Relaxed structures from a DFT study of C on S's site in free-standing monolayer 1T-SnS2

They can include metastable forms and reference structures, such as a clean host or a free molecule. Learned potentials proposed many of the starting structures, and made any amorphous part.

A slab (CS71Sn36), relaxed in HSE06:
108
Lattice="21.9573 0 0 -10.9787 19.0156 0 0 0 19" pbc="T T F"
S 0.001 4.818 7.759
S 10.979 16.607 8.015
S 1.88 0.898 8.072
S 20.078 0.898 8.072
S 5.496 1.055 8.228
S 16.461 1.055 8.227
S 3.658 4.253 8.166
S 18.298 4.253 8.165
S -1.919 7.604 8.22
S 1.919 7.604 8.22
S -7.286 16.798 8.214
S 7.286 16.798 8.213
S 9.148 1.059 8.29
S 12.809 1.059 8.29
S 7.319 4.229 8.256
S 10.979 4.222 8.286
S 14.638 4.229 8.256
S 5.499 7.42 8.276
S 9.149 7.384 8.297
S 12.808 7.384 8.297
S 16.458 7.421 8.276
S 7.315 10.546 8.317
S 10.979 10.518 8.304
S 14.642 10.546 8.317
S -3.686 10.644 8.321
S 3.686 10.644 8.32
S 0 10.654 8.317
S 9.129 13.636 8.266
S 12.828 13.636 8.266
S -5.488 13.722 8.319
S 5.488 13.722 8.318
S -1.836 13.772 8.338
S 1.836 13.772 8.338
S -3.659 16.905 8.3
S 0 16.921 8.322
S 3.659 16.905 8.3
C 0 3.316 8.551
Sn 10.979 18.735 9.177
Sn 1.898 3.189 9.554
Sn 20.059 3.189 9.552
Sn 0 6.488 9.622
Sn -7.35 18.955 9.598
Sn 7.35 18.955 9.597
Sn 7.299 0.007 9.722
Sn 14.659 0.007 9.722
Sn 5.463 3.176 9.662
Sn 9.137 3.17 9.728
Sn 12.82 3.17 9.728
Sn 16.493 3.176 9.661
Sn 7.301 6.333 9.729
Sn 10.979 6.324 9.744
Sn 14.656 6.333 9.729
Sn -3.628 6.406 9.675
Sn 3.628 6.406 9.676
Sn -1.85 9.582 9.749
Sn 1.85 9.582 9.749
Sn 10.979 12.622 9.738
Sn -5.494 15.832 9.74
Sn 5.494 15.832 9.739
Sn 9.128 15.76 9.652
Sn 12.829 15.76 9.653
Sn 10.979 0.015 9.755
Sn -5.485 9.52 9.769
Sn 5.485 9.52 9.768
Sn 9.144 9.479 9.765
Sn 12.813 9.479 9.765
Sn 7.313 12.648 9.771
Sn 14.645 12.648 9.771
Sn -3.67 12.704 9.792
Sn 0 12.721 9.783
Sn 3.67 12.704 9.791
Sn -1.834 15.871 9.775
Sn 1.834 15.871 9.775
S -1.817 5.319 11.042
S 1.817 5.319 11.043
S -9.283 17.967 10.963
S 9.283 17.966 10.963
S 3.553 2.08 11.069
S 18.405 2.08 11.068
S 5.437 5.266 11.125
S 16.52 5.265 11.125
S 10.978 14.776 11.118
S -5.559 17.978 11.14
S 5.559 17.978 11.139
S 7.263 2.122 11.155
S 10.979 2.125 11.189
S 14.694 2.122 11.155
S 9.133 5.268 11.183
S 12.825 5.268 11.183
S 7.314 8.429 11.206
S 10.978 8.422 11.21
S 14.643 8.429 11.207
S -3.672 8.476 11.201
S 0 8.485 11.163
S 3.672 8.476 11.201
S -5.506 11.63 11.241
S 5.506 11.63 11.24
S 9.156 11.597 11.211
S 12.801 11.597 11.212
S -1.834 11.658 11.238
S 1.834 11.658 11.238
S -7.351 14.794 11.189
S -3.679 14.823 11.229
S 0 14.829 11.236
S 3.679 14.823 11.228
S 7.351 14.794 11.188
S -1.853 17.99 11.204
S 1.853 17.99 11.204

A slab (CS71Sn36, charge -1, net moment 1 μB), relaxed in HSE06:
108
Lattice="21.9573 0 0 -10.9787 19.0156 0 0 0 19" pbc="T T F"
S 1.923 1.003 7.971
S 20.035 1.003 7.971
S 0 4.333 7.971
S 5.526 1.059 8.09
S 9.157 1.058 8.118
S 12.8 1.058 8.118
S 16.432 1.058 8.09
S 3.64 4.214 8.115
S 7.315 4.227 8.126
S 10.979 4.227 8.129
S 14.643 4.226 8.126
S 18.318 4.214 8.115
S -1.85 7.425 8.09
S 1.85 7.425 8.09
S 5.488 7.391 8.125
S 9.148 7.394 8.132
S 12.809 7.394 8.132
S 16.469 7.391 8.125
S -3.665 10.571 8.117
S 0 10.575 8.106
S 3.665 10.57 8.117
S 7.32 10.563 8.129
S 10.979 10.565 8.131
S 14.637 10.563 8.128
S -5.486 13.726 8.117
S -1.83 13.733 8.112
S 1.831 13.733 8.113
S 5.486 13.726 8.117
S 9.152 13.737 8.125
S 12.806 13.737 8.124
S -7.302 16.87 8.089
S -3.65 16.898 8.106
S 0 16.904 8.113
S 3.651 16.898 8.107
S 7.303 16.87 8.09
S 10.979 16.926 8.115
Sn 3.642 0.01 9.496
Sn 18.316 0.01 9.496
Sn 0 0.093 9.512
Sn -1.749 3.123 9.513
Sn 1.749 3.123 9.512
Sn 0 6.318 9.496
Sn 7.313 0.002 9.557
Sn 10.979 0.002 9.567
Sn 14.645 0.002 9.558
Sn 5.458 3.158 9.563
Sn 9.14 3.167 9.574
Sn 12.817 3.167 9.574
Sn 16.5 3.158 9.563
Sn -3.634 6.317 9.563
Sn 3.635 6.317 9.563
Sn 7.308 6.332 9.576
Sn 10.979 6.337 9.579
Sn 14.65 6.332 9.576
Sn -5.483 9.501 9.573
Sn -1.828 9.501 9.557
Sn 1.829 9.501 9.557
Sn 5.484 9.501 9.573
Sn 9.148 9.509 9.578
Sn 12.81 9.509 9.578
Sn -7.322 12.685 9.572
Sn -3.662 12.676 9.567
Sn 0 12.674 9.558
Sn 3.662 12.676 9.567
Sn 7.322 12.685 9.573
Sn 10.979 12.691 9.575
Sn -1.832 15.848 9.558
Sn 1.832 15.848 9.559
Sn -9.155 15.879 9.562
Sn -5.494 15.851 9.557
Sn 5.494 15.851 9.557
Sn 9.155 15.879 9.562
C 0 2.113 10.317
S 3.646 2.093 10.979
S 7.315 2.113 11.014
S 10.979 2.114 11.021
S 14.642 2.113 11.014
S 18.311 2.093 10.979
S -1.805 5.28 10.979
S 1.806 5.28 10.979
S 5.48 5.277 11.017
S 9.147 5.282 11.026
S 12.811 5.282 11.026
S 16.478 5.277 11.017
S -3.658 8.448 11.013
S 0 8.44 10.984
S 3.658 8.448 11.014
S 7.318 8.45 11.025
S 10.979 8.452 11.029
S 14.64 8.45 11.025
S -5.49 11.62 11.02
S -1.828 11.62 11.01
S 1.829 11.62 11.01
S 5.49 11.62 11.02
S 9.15 11.623 11.025
S 12.808 11.623 11.025
S -7.321 14.793 11.013
S -3.66 14.791 11.01
S 0 14.79 11.008
S 3.66 14.791 11.01
S 7.321 14.793 11.013
S 10.979 14.8 11.016
S -9.138 17.981 10.979
S -5.499 17.965 10.984
S -1.831 17.958 11.01
S 1.831 17.958 11.011
S 5.5 17.965 10.984
S 9.139 17.981 10.979

A slab (CS71Sn36, charge -1, net moment 1 μB), relaxed in HSE06:
108
Lattice="21.9573 0 0 -10.9787 19.0156 0 0 0 19" pbc="T T F"
S 2.175 1.152 7.878
S 19.783 1.152 7.876
S 10.979 16.958 7.861
S 9.145 13.772 8.023
S 12.812 13.772 8.024
S -7.24 16.874 7.99
S 7.241 16.873 7.988
S 5.605 1.097 8.143
S 16.352 1.097 8.14
S 0.001 3.829 8.091
S -1.875 7.326 8.094
S 1.876 7.326 8.095
S -3.659 10.521 8.103
S 0 10.509 8.08
S 3.659 10.521 8.104
S 7.324 10.562 8.106
S 10.978 10.573 8.094
S 14.633 10.563 8.106
S -5.461 13.717 8.073
S -1.822 13.712 8.1
S 1.822 13.712 8.099
S 5.461 13.716 8.072
S -3.618 16.892 8.11
S 0 16.894 8.139
S 3.618 16.891 8.108
S 9.182 1.067 8.176
S 12.774 1.067 8.174
S 3.697 4.183 8.24
S 7.354 4.23 8.191
S 10.978 4.23 8.187
S 14.603 4.23 8.188
S 18.261 4.183 8.237
S 5.512 7.379 8.162
S 9.156 7.405 8.162
S 12.801 7.405 8.16
S 16.445 7.38 8.159
Sn 0 0.318 8.983
Sn -9.172 15.96 9.398
Sn 9.172 15.96 9.397
Sn -7.274 18.976 9.434
Sn 7.274 18.976 9.431
C 0 2.608 9.481
Sn 0 6.169 9.481
Sn -1.817 9.443 9.533
Sn 1.817 9.443 9.534
Sn -3.652 12.645 9.545
Sn 0 12.629 9.544
Sn 3.652 12.645 9.545
Sn -7.332 12.719 9.516
Sn 7.332 12.719 9.516
Sn 10.979 12.745 9.479
Sn -5.476 15.825 9.514
Sn 5.475 15.826 9.512
Sn 9.172 3.171 9.645
Sn 12.785 3.171 9.643
Sn 3.678 6.335 9.629
Sn 18.279 6.335 9.626
Sn 7.337 6.357 9.636
Sn 10.979 6.364 9.627
Sn 14.62 6.357 9.634
Sn 5.499 9.516 9.571
Sn 9.156 9.546 9.57
Sn 12.801 9.546 9.57
Sn 16.458 9.516 9.57
Sn -1.823 15.813 9.567
Sn 1.823 15.813 9.566
Sn -3.628 18.995 9.603
Sn 0 19 9.621
Sn 3.627 18.995 9.6
Sn 5.572 3.163 9.66
Sn 16.385 3.163 9.656
Sn 2.071 3.088 9.81
Sn 19.886 3.088 9.806
S -9.241 18.126 10.748
S 9.241 18.126 10.746
S 0 8.348 10.945
S -7.37 14.864 10.922
S 7.37 14.865 10.92
S 10.978 14.91 10.868
S -3.667 8.466 11.027
S 3.666 8.466 11.029
S 7.333 8.499 11.045
S 10.979 8.508 11.042
S 14.624 8.499 11.044
S -5.507 11.637 10.994
S -1.825 11.562 10.988
S 1.825 11.563 10.988
S 5.507 11.638 10.995
S 9.169 11.686 10.973
S 12.788 11.685 10.973
S 0 14.749 11.011
S -3.664 14.763 10.995
S 3.664 14.763 10.994
S -5.505 17.921 10.974
S 5.505 17.921 10.971
S 3.804 1.99 11.139
S 18.153 1.99 11.136
S 7.37 2.1 11.102
S 10.979 2.103 11.097
S 14.588 2.1 11.099
S -1.85 5.261 11.077
S 1.848 5.262 11.079
S 5.519 5.282 11.097
S 9.163 5.297 11.089
S 12.795 5.296 11.087
S 16.438 5.282 11.094
S -1.822 17.914 11.055
S 1.822 17.914 11.054

A slab (CS71Sn36, charge -2), relaxed in HSE06:
108
Lattice="21.9573 0 0 -10.9787 19.0156 0 0 0 19" pbc="T T F"
S 1.977 0.971 7.94
S 19.98 0.971 7.94
S 0 4.397 7.941
S 5.546 1.052 8.112
S 16.411 1.052 8.113
S -1.854 7.448 8.116
S 1.854 7.448 8.116
S 0 10.584 8.145
S -7.287 16.855 8.114
S -3.643 16.892 8.141
S 3.643 16.892 8.142
S 7.286 16.855 8.115
S 9.163 1.055 8.15
S 12.794 1.054 8.151
S 3.612 4.199 8.16
S 7.31 4.225 8.157
S 10.979 4.225 8.161
S 14.647 4.224 8.157
S 18.345 4.199 8.16
S 5.483 7.389 8.16
S 9.147 7.394 8.165
S 12.811 7.394 8.164
S 16.474 7.389 8.159
S -3.665 10.577 8.155
S 3.665 10.577 8.156
S 7.318 10.565 8.166
S 10.978 10.567 8.166
S 14.639 10.565 8.165
S -5.481 13.721 8.154
S -1.829 13.733 8.154
S 1.829 13.733 8.155
S 5.481 13.721 8.155
S 9.151 13.741 8.161
S 12.805 13.741 8.161
S 0 16.901 8.152
S 10.978 16.956 8.161
Sn 3.63 0.017 9.51
Sn 18.327 0.017 9.511
Sn 0 0.195 9.547
Sn -1.662 3.072 9.547
Sn 1.661 3.072 9.547
Sn 0 6.305 9.512
Sn 7.307 0.005 9.591
Sn 10.979 0.005 9.604
Sn 14.65 0.005 9.591
Sn 5.428 3.149 9.591
Sn 16.529 3.149 9.591
Sn 9.133 3.166 9.604
Sn 12.824 3.166 9.604
Sn -3.612 6.296 9.593
Sn 3.611 6.296 9.593
Sn 7.296 6.325 9.606
Sn 10.979 6.335 9.608
Sn 14.661 6.325 9.606
Sn -5.478 9.496 9.608
Sn -1.828 9.495 9.595
Sn 1.828 9.495 9.596
Sn 5.478 9.496 9.609
Sn 9.146 9.509 9.61
Sn 12.811 9.509 9.61
Sn -7.324 12.693 9.608
Sn -3.664 12.675 9.608
Sn 0 12.672 9.599
Sn 3.664 12.674 9.608
Sn 7.324 12.693 9.609
Sn 10.979 12.703 9.609
Sn -1.834 15.849 9.597
Sn 1.834 15.849 9.598
Sn -9.162 15.909 9.593
Sn -5.5 15.854 9.593
Sn 5.5 15.854 9.594
Sn 9.162 15.909 9.594
C 0 2.113 10.532
S 3.653 2.078 11.005
S 7.317 2.117 11.043
S 14.64 2.117 11.044
S 18.305 2.078 11.005
S -1.797 5.293 11.007
S 1.796 5.293 11.007
S 5.479 5.275 11.046
S 16.478 5.275 11.046
S -3.662 8.447 11.047
S 0 8.442 11.014
S 3.662 8.447 11.047
S -1.831 11.62 11.05
S -7.324 14.79 11.046
S -3.661 14.79 11.048
S 0 14.791 11.047
S 3.66 14.79 11.049
S 7.324 14.79 11.047
S 10.979 14.802 11.048
S -9.123 17.983 11.006
S -5.496 17.964 11.011
S -1.83 17.961 11.046
S 1.83 17.961 11.046
S 5.496 17.964 11.012
S 9.123 17.983 11.007
S 10.979 2.118 11.052
S 9.147 5.283 11.054
S 12.81 5.283 11.054
S 7.32 8.448 11.057
S 14.637 8.448 11.056
S 10.979 8.45 11.06
S -5.494 11.618 11.056
S 1.83 11.62 11.05
S 5.494 11.618 11.057
S 9.152 11.62 11.058
S 12.806 11.621 11.057

A slab (CS71Sn36, charge +2), relaxed in rev-vdW-DF2:
108
Lattice="22.0974 0 0 -11.0487 19.1369 0 0 0 19" pbc="T T F"
S 18.237 4.354 7.647
S 19.99 0.862 7.69
S 2.27 1.257 7.756
S 0.147 3.254 7.818
S 16.454 1.031 7.912
S 14.647 4.267 7.936
S 16.544 7.49 7.922
S 11.045 17.063 7.871
S -1.743 7.424 8.042
S 12.853 7.462 8.003
S -3.669 10.635 8.017
S 11.027 10.638 8.021
S 14.717 10.658 7.991
S -5.507 13.828 8.015
S 9.187 13.812 7.989
S 12.882 13.849 7.965
S 7.284 16.909 7.953
S -7.314 17.037 7.98
S 9.222 1.071 8.127
S 12.844 1.054 8.052
S 11.018 4.261 8.077
S 9.181 7.443 8.108
S 0.034 10.584 8.129
S 7.343 10.61 8.095
S -1.82 13.806 8.078
S 1.837 13.781 8.111
S 5.484 13.762 8.073
S -3.646 17.028 8.081
S 0 17 8.098
S 3.648 16.97 8.052
S 5.628 1.124 8.155
S 7.36 4.27 8.183
S 5.5 7.402 8.207
S 3.663 10.559 8.151
S 1.823 7.3 8.258
S 3.61 4.194 8.427
C 0.973 1.949 8.759
Sn 19.957 3.118 8.846
Sn 21.95 0.001 9.274
Sn 16.475 3.177 9.338
Sn 18.384 6.405 9.331
Sn 7.249 19.067 9.35
Sn 14.713 6.401 9.431
Sn 9.182 15.946 9.42
Sn -9.2 15.99 9.406
Sn 12.873 3.192 9.523
Sn -1.878 9.606 9.539
Sn 12.884 9.594 9.49
Sn 16.55 9.592 9.467
Sn -7.376 12.785 9.476
Sn -3.691 12.769 9.527
Sn 7.364 12.759 9.542
Sn 11.051 12.784 9.47
Sn -5.502 15.94 9.51
Sn 5.488 15.906 9.528
Sn -7.286 19.114 9.498
Sn 3.631 19.118 9.501
Sn 9.254 3.191 9.625
Sn 11.06 6.398 9.555
Sn 5.546 9.571 9.637
Sn 9.221 9.588 9.562
Sn 3.675 12.74 9.606
Sn -0.006 12.755 9.598
Sn -1.834 15.935 9.575
Sn 1.828 15.929 9.579
Sn -3.63 19.121 9.622
Sn 0.003 19.129 9.591
Sn 5.652 3.183 9.735
Sn 7.41 6.394 9.67
Sn 1.849 9.581 9.671
Sn 3.753 6.383 9.779
Sn -0.021 6.532 9.772
Sn 2.125 3.217 10.22
S 18.512 2.177 10.692
S -1.788 5.018 10.653
S 16.633 5.281 10.83
S -9.294 18.233 10.811
S -3.69 8.431 10.936
S 14.748 8.5 10.949
S -7.406 14.931 10.95
S 11.049 14.977 10.905
S 9.179 18.178 10.86
S 14.784 2.144 10.954
S 12.949 5.33 10.988
S 11.083 8.535 11.023
S -5.541 11.692 10.977
S -1.876 11.684 11.047
S 9.233 11.744 11.01
S 12.89 11.734 10.965
S -3.7 14.872 11.03
S 7.391 14.925 10.988
S -5.538 18.039 11.037
S 5.527 18.098 10.959
S 11.109 2.13 11.077
S 9.271 5.329 11.105
S 7.398 8.537 11.112
S 1.83 11.697 11.117
S 5.536 11.71 11.084
S -0.005 14.872 11.078
S 3.685 14.885 11.065
S -1.82 18.047 11.094
S 1.858 18.071 11.054
S 7.469 2.106 11.162
S 5.593 5.31 11.229
S 3.672 8.516 11.18
S -0.067 8.562 11.177
S 3.921 1.953 11.306
S 1.742 5.387 11.353

A slab (CS127Sn64, charge +2), relaxed in r2SCAN+rVV10:
192
Lattice="29.2413 0 0 -14.6207 25.3237 0 0 0 19" pbc="T T F"
S 27.17 0.876 7.72
S 25.411 4.32 7.679
S 2.204 1.202 7.779
S 23.64 1.029 7.921
S 0.133 3.29 7.914
S 21.839 4.234 7.945
S 23.732 7.43 7.947
S 14.617 23.268 7.89
S 20.063 7.407 8.02
S 21.917 10.572 8.033
S 14.608 16.885 8.048
S 18.272 16.898 8.045
S 12.777 20.043 8.001
S 16.447 20.074 7.989
S 10.889 23.125 7.96
S -10.908 23.234 7.995
S 20.038 1.045 8.053
S 16.421 1.053 8.134
S 18.228 4.226 8.075
S -1.732 7.363 8.065
S 16.42 7.396 8.109
S -3.638 10.553 8.057
S 14.599 10.557 8.127
S 18.252 10.566 8.067
S -5.475 13.72 8.075
S -1.803 13.697 8.13
S 12.776 13.715 8.12
S 16.433 13.725 8.075
S 20.095 13.732 8.059
S 7.291 16.847 8.15
S -7.301 16.888 8.074
S -3.639 16.875 8.115
S 10.947 16.87 8.099
S -1.816 20.041 8.146
S 5.462 20.016 8.129
S 9.099 20.004 8.078
S -9.115 20.057 8.05
S -5.461 20.052 8.111
S -7.261 23.24 8.119
S 3.629 23.196 8.12
S 7.265 23.178 8.055
S 5.607 1.126 8.189
S 9.184 1.078 8.208
S 12.799 1.063 8.185
S 10.974 4.235 8.22
S 14.603 4.228 8.16
S 9.135 7.388 8.249
S 12.778 7.393 8.186
S 0.042 10.505 8.181
S 3.655 10.487 8.239
S 7.305 10.528 8.232
S 10.952 10.548 8.189
S 1.839 13.678 8.189
S 5.475 13.676 8.2
S 9.125 13.699 8.173
S 3.651 16.849 8.17
S 0.012 16.86 8.155
S 1.823 20.028 8.152
S -3.635 23.224 8.164
S -0.004 23.209 8.158
S 7.339 4.249 8.269
S 1.823 7.248 8.301
S 5.484 7.356 8.29
S 3.626 4.179 8.436
C 0.948 1.948 8.839
Sn 27.107 3.103 8.884
Sn 29.106 0.004 9.273
Sn 23.642 3.152 9.333
Sn 25.548 6.355 9.344
Sn 10.848 25.255 9.34
Sn 21.896 6.348 9.427
Sn -12.783 22.197 9.407
Sn 12.768 22.156 9.413
Sn 20.054 3.166 9.502
Sn 18.262 6.344 9.538
Sn 20.087 9.514 9.505
Sn 23.731 9.514 9.479
Sn 18.269 12.681 9.532
Sn 21.917 12.677 9.522
Sn -9.144 15.843 9.526
Sn 16.446 15.847 9.518
Sn -10.967 19.014 9.491
Sn -7.302 18.99 9.548
Sn 10.957 18.991 9.53
Sn 14.622 19.013 9.47
Sn -9.106 22.145 9.518
Sn 9.094 22.117 9.51
Sn -10.889 25.299 9.471
Sn 7.241 25.303 9.481
Sn 16.44 3.168 9.597
Sn 14.629 6.343 9.624
Sn -1.864 9.533 9.557
Sn 12.806 9.513 9.639
Sn 16.446 9.514 9.569
Sn -3.67 12.677 9.555
Sn -0.006 12.667 9.637
Sn 10.975 12.675 9.631
Sn 14.623 12.68 9.574
Sn -5.487 15.832 9.556
Sn -1.831 15.824 9.601
Sn 1.824 15.819 9.642
Sn 5.478 15.815 9.645
Sn 9.138 15.827 9.611
Sn 12.796 15.842 9.555
Sn -3.65 18.983 9.592
Sn -0.002 18.98 9.62
Sn 3.645 18.976 9.621
Sn 7.294 18.97 9.592
Sn -5.459 22.142 9.599
Sn -1.819 22.145 9.625
Sn 1.819 22.144 9.613
Sn 5.455 22.137 9.571
Sn -7.242 25.302 9.647
Sn 0.004 25.317 9.631
Sn 3.626 25.314 9.575
Sn 9.211 3.163 9.709
Sn 12.821 3.167 9.664
Sn 10.998 6.343 9.695
Sn 1.836 9.512 9.711
Sn 5.511 9.502 9.723
Sn 9.163 9.51 9.697
Sn 3.657 12.659 9.68
Sn 7.32 12.664 9.672
Sn -3.62 25.315 9.659
Sn 5.63 3.153 9.762
Sn 3.733 6.341 9.801
Sn 7.367 6.342 9.756
Sn -0.03 6.468 9.764
Sn 2.148 3.201 10.174
S 25.661 2.15 10.681
S -1.801 5.003 10.663
S 23.802 5.233 10.81
S -12.879 24.426 10.788
S 12.767 24.379 10.832
S 21.96 2.123 10.916
S -3.662 8.358 10.928
S 21.947 8.415 10.936
S -11.007 21.16 10.935
S 14.618 21.201 10.881
S 9.132 24.297 10.921
S 18.302 2.116 11.03
S 20.143 5.28 10.953
S 18.303 8.449 11.003
S -5.489 11.578 10.985
S 16.467 11.63 11.026
S 20.11 11.608 10.987
S -7.321 14.772 11.001
S -3.674 14.758 11.039
S 14.635 14.813 11.016
S 18.273 14.799 10.992
S -5.496 17.929 11.034
S -9.16 17.963 10.987
S 9.155 17.964 11.046
S 12.813 17.995 10.982
S 16.44 17.993 10.957
S -7.324 21.094 11.025
S 7.313 21.113 11.03
S 10.987 21.155 10.954
S -9.161 24.239 11.015
S 5.489 24.275 11.016
S 14.657 2.109 11.103
S 12.834 5.283 11.131
S 16.486 5.286 11.055
S 10.995 8.46 11.147
S 14.653 8.461 11.079
S -1.865 11.586 11.053
S 1.803 11.601 11.146
S 9.153 11.628 11.136
S 12.817 11.637 11.083
S -0.019 14.759 11.096
S 3.646 14.767 11.125
S 7.317 14.783 11.112
S 10.986 14.807 11.066
S -1.837 17.921 11.074
S 1.822 17.928 11.098
S 5.483 17.938 11.089
S -3.656 21.082 11.076
S 0.004 21.089 11.09
S 3.659 21.1 11.073
S -5.463 24.235 11.111
S -1.807 24.25 11.111
S 1.842 24.263 11.079
S 7.404 2.075 11.188
S 11.02 2.096 11.153
S 9.184 5.271 11.19
S 3.625 8.432 11.21
S -0.071 8.474 11.17
S 7.322 8.452 11.196
S 5.474 11.606 11.16
S 3.872 1.936 11.285
S 1.708 5.299 11.321
S 5.524 5.253 11.253

A slab (CS71Sn36, charge +1, net moment 1 μB), relaxed in r2SCAN+rVV10:
108
Lattice="21.931 0 0 -10.9655 18.9928 0 0 0 19" pbc="T T F"
S 18.101 4.266 7.742
S 19.867 0.92 7.842
S 2.142 1.164 7.799
S -1.868 7.402 7.909
S 16.397 7.418 7.937
S 16.345 1.023 7.977
S 0.113 3.302 7.995
S 14.539 4.222 7.964
S 12.755 7.408 8.016
S 0.031 10.517 8.031
S -3.663 10.561 7.983
S 10.947 10.571 8.042
S 14.596 10.581 7.997
S -5.479 13.726 8.004
S -1.813 13.704 8.033
S 9.123 13.731 8.035
S 12.777 13.758 7.997
S 7.246 16.814 8.023
S -7.278 16.901 7.986
S -3.625 16.891 8.049
S 10.944 16.954 7.957
S 12.758 1.042 8.053
S 5.584 1.108 8.12
S 9.159 1.059 8.096
S 7.332 4.239 8.142
S 10.946 4.231 8.067
S 1.972 7.351 8.093
S 9.131 7.398 8.102
S 3.673 10.518 8.108
S 7.306 10.548 8.099
S 1.834 13.687 8.074
S 5.465 13.684 8.083
S 3.632 16.847 8.064
S 0.004 16.868 8.07
S 5.505 7.359 8.168
S 3.625 4.157 8.351
C 0.954 1.967 8.903
Sn 19.792 3.143 9.068
Sn 18.24 6.36 9.34
Sn 21.795 0.025 9.364
Sn 16.344 3.158 9.383
Sn -0.014 6.319 9.439
Sn 14.597 6.353 9.436
Sn -1.843 9.483 9.43
Sn 16.432 9.515 9.442
Sn -9.134 15.878 9.434
Sn 7.202 18.938 9.434
Sn 12.773 3.167 9.507
Sn 10.976 6.353 9.536
Sn 1.83 9.469 9.541
Sn 12.79 9.524 9.486
Sn -0.005 12.631 9.512
Sn -7.317 12.689 9.466
Sn -3.656 12.652 9.477
Sn 7.31 12.669 9.545
Sn 10.968 12.694 9.486
Sn -5.462 15.816 9.476
Sn -1.82 15.801 9.517
Sn 1.812 15.797 9.538
Sn 5.448 15.789 9.538
Sn 9.116 15.84 9.474
Sn -7.247 18.979 9.458
Sn 0.002 18.976 9.547
Sn 3.605 18.971 9.505
Sn 9.188 3.167 9.575
Sn 7.355 6.353 9.625
Sn 5.502 9.504 9.597
Sn 9.153 9.521 9.553
Sn 3.646 12.633 9.562
Sn -3.605 18.971 9.561
Sn 5.628 3.166 9.661
Sn 3.714 6.361 9.683
Sn 2.195 3.24 10.165
S -1.908 5.063 10.725
S 18.29 2.129 10.8
S 16.467 5.26 10.83
S -9.193 18.077 10.833
S 14.634 2.12 10.948
S -3.663 8.4 10.879
S -0.05 8.374 10.927
S 14.631 8.451 10.922
S -5.495 11.608 10.929
S -1.843 11.558 10.941
S 12.799 11.648 10.945
S -7.333 14.817 10.924
S 10.974 14.854 10.92
S 9.116 18.022 10.922
S 11.009 2.106 11.021
S 9.192 5.284 11.047
S 12.825 5.289 10.959
S 10.997 8.472 10.993
S 1.8 11.567 11.008
S 5.493 11.619 11.041
S 9.163 11.653 10.994
S -3.662 14.748 10.961
S -0.011 14.736 10.995
S 3.639 14.753 11.02
S 7.325 14.804 10.992
S -5.485 17.904 10.969
S -1.812 17.902 11.018
S 1.824 17.92 11.007
S 5.455 17.937 10.973
S 7.417 2.088 11.082
S 5.542 5.273 11.131
S 3.654 8.465 11.087
S 7.343 8.476 11.063
S 3.918 1.938 11.238
S 1.792 5.335 11.258

A slab (CS71Sn36, charge +1, net moment 1 μB), relaxed in rev-vdW-DF2:
108
Lattice="22.0974 0 0 -11.0487 19.1369 0 0 0 19" pbc="T T F"
S 0.004 4.79 7.689
S 11.049 16.756 8.016
S 1.869 0.959 8.115
S 20.229 0.959 8.116
S 5.523 1.063 8.231
S 16.575 1.063 8.231
S 3.683 4.282 8.163
S 7.367 4.255 8.24
S 14.73 4.255 8.241
S 18.412 4.283 8.161
S 9.186 13.734 8.232
S 12.912 13.733 8.232
S -7.339 16.934 8.205
S 7.338 16.934 8.204
S 9.204 1.063 8.281
S 12.893 1.063 8.281
S 11.049 4.246 8.266
S 9.206 7.431 8.265
S 12.892 7.431 8.266
S 5.519 7.461 8.259
S 16.579 7.461 8.26
S -1.872 7.593 8.258
S 1.872 7.593 8.258
S 7.355 10.611 8.284
S 11.049 10.587 8.264
S 14.743 10.61 8.285
S -3.689 10.683 8.312
S 0 10.7 8.331
S 3.689 10.684 8.311
S -5.518 13.808 8.295
S -1.843 13.848 8.329
S 1.842 13.848 8.328
S 5.518 13.808 8.294
S -3.681 17.012 8.288
S 0 17.022 8.311
S 3.681 17.013 8.288
C 0 3.503 8.734
Sn 11.05 18.854 9.278
Sn 1.98 3.192 9.607
Sn 20.116 3.191 9.602
Sn 5.532 3.194 9.693
Sn 9.205 3.189 9.75
Sn 12.892 3.189 9.75
Sn 16.564 3.194 9.694
Sn -3.672 6.439 9.72
Sn 3.673 6.44 9.72
Sn 7.359 6.378 9.741
Sn 14.739 6.378 9.741
Sn 0 6.575 9.746
Sn 11.049 12.704 9.733
Sn 9.184 15.855 9.666
Sn 12.913 15.855 9.666
Sn -7.373 19.071 9.651
Sn 7.373 19.07 9.652
Sn 7.358 -0.001 9.755
Sn 11.049 0.009 9.781
Sn 14.739 -0.001 9.755
Sn 11.049 6.368 9.752
Sn 9.204 9.544 9.763
Sn 12.893 9.544 9.764
Sn -5.523 9.581 9.784
Sn 5.524 9.581 9.783
Sn -1.861 9.651 9.806
Sn 1.861 9.652 9.806
Sn 7.359 12.726 9.772
Sn 14.739 12.726 9.773
Sn -3.691 12.783 9.81
Sn 0 12.803 9.821
Sn 3.691 12.783 9.809
Sn -5.522 15.929 9.759
Sn 5.522 15.929 9.758
Sn -1.843 15.967 9.801
Sn 1.843 15.967 9.8
S -9.322 18.086 11.045
S 9.322 18.085 11.045
S -1.806 5.332 11.115
S 1.807 5.334 11.116
S 3.596 2.082 11.168
S 7.318 2.133 11.222
S 11.048 2.137 11.249
S 14.779 2.133 11.222
S 18.503 2.083 11.168
S 5.478 5.294 11.19
S 9.192 5.305 11.232
S 12.905 5.305 11.232
S 16.62 5.293 11.191
S 7.361 8.483 11.248
S 11.049 8.482 11.245
S 14.736 8.483 11.249
S 9.215 11.675 11.243
S 12.883 11.675 11.244
S -7.397 14.888 11.232
S 7.397 14.888 11.231
S 11.049 14.874 11.161
S -5.579 18.084 11.212
S 5.578 18.083 11.212
S -3.693 8.514 11.265
S 3.694 8.514 11.265
S 0 8.567 11.292
S -5.54 11.701 11.285
S -1.851 11.738 11.311
S 1.851 11.738 11.311
S 5.54 11.701 11.284
S -3.703 14.913 11.284
S 0 14.923 11.301
S 3.703 14.912 11.284
S -1.86 18.099 11.268
S 1.86 18.099 11.268
